Relaxed structures: InAs/In0.25Al0.75As0.5Sb0.5 on In0.75Al0.25As(001)

Each layer is strained to the substrate's lattice, and an alloy is one quasirandom cell.

A superlattice of the two layers (Al18As34In30Sb14), relaxed in r2SCAN:
96
Lattice="8.4584 0 0 0 8.4584 0 0 0 36.6831" pbc="T T T"
In 4.24 4.324 0.818
In 8.442 4.269 0.842
In 4.213 8.392 0.804
In 0.014 8.432 0.875
As 2.119 4.27 2.364
As 6.333 4.256 2.384
As 2.133 8.434 2.397
As 6.323 8.45 2.366
In 2.129 2.131 3.891
In 6.325 2.117 3.902
In 6.342 6.357 3.941
In 2.112 6.341 3.959
As 0.001 2.12 5.43
As 4.225 2.121 5.464
As 4.232 6.345 5.487
As 8.452 6.347 5.483
In 0 0.017 7
In 4.228 0.009 7.014
In 4.231 4.227 7.02
In 8.456 4.219 7.004
As 2.109 0.003 8.548
As 6.349 0.003 8.55
As 2.11 4.226 8.553
As 6.348 4.225 8.557
In 2.109 2.111 10.096
In 6.35 2.112 10.097
In 2.111 6.346 10.092
In 6.349 6.345 10.095
As 0.001 2.112 11.646
As 4.229 2.103 11.624
As 0.003 6.34 11.646
As 4.228 6.348 11.635
In 4.236 0.003 13.185
In 0.008 4.225 13.192
In 4.223 4.218 13.156
In 8.455 8.456 13.189
As 2.117 0.011 14.725
As 6.345 0.001 14.741
As 2.134 4.205 14.727
As 6.327 4.216 14.701
In 2.143 6.341 16.235
In 6.319 6.32 16.25
In 2.122 2.103 16.3
In 6.342 2.127 16.274
As 0.01 6.254 17.746
As 8.45 2.18 17.835
As 4.222 6.347 17.843
As 4.245 2.086 17.866
Al 4.218 4.222 19.138
Al 0.019 4.257 19.158
Al 4.286 8.438 19.2
In 8.407 8.405 19.264
Sb 6.334 4.316 20.678
As 6.217 8.339 20.695
Sb 2.132 4.238 20.761
Sb 2.226 8.456 20.848
In 6.323 2.003 22.209
Al 6.226 6.444 22.244
Al 2.126 2.14 22.363
Al 2.236 6.326 22.383
As 4.277 6.374 23.774
Sb 8.419 6.377 23.756
Sb 0.026 2.074 23.944
Sb 4.195 2.095 23.965
Al 4.34 4.401 25.248
Al 8.329 4.289 25.359
Al 4.232 8.29 25.353
Al 0.007 8.38 25.467
Sb 2.149 4.35 26.729
As 6.29 4.375 26.737
As 2.155 8.292 26.744
As 6.312 8.319 26.736
In 6.243 2.117 28.125
In 2.241 2.002 28.222
Al 6.318 6.35 28.231
Al 2.14 6.431 28.33
As 8.437 6.316 29.566
As 4.253 6.382 29.666
Sb 8.438 2.169 29.795
As 4.279 2.076 29.858
Al 4.224 4.275 31.03
Al 0.016 4.432 31.13
Al 4.319 8.406 31.151
In 8.357 8.295 31.294
Sb 6.311 4.387 32.62
Sb 2.155 4.318 32.683
As 6.182 8.305 32.738
Sb 2.239 8.417 32.783
In 6.329 2.057 34.128
Al 2.118 2.159 34.212
Al 6.182 6.421 34.304
Al 2.264 6.341 34.394
Sb 8.43 6.368 35.725
Sb 0.058 2.107 35.812
Sb 4.161 2.138 35.83
As 4.25 6.352 35.829
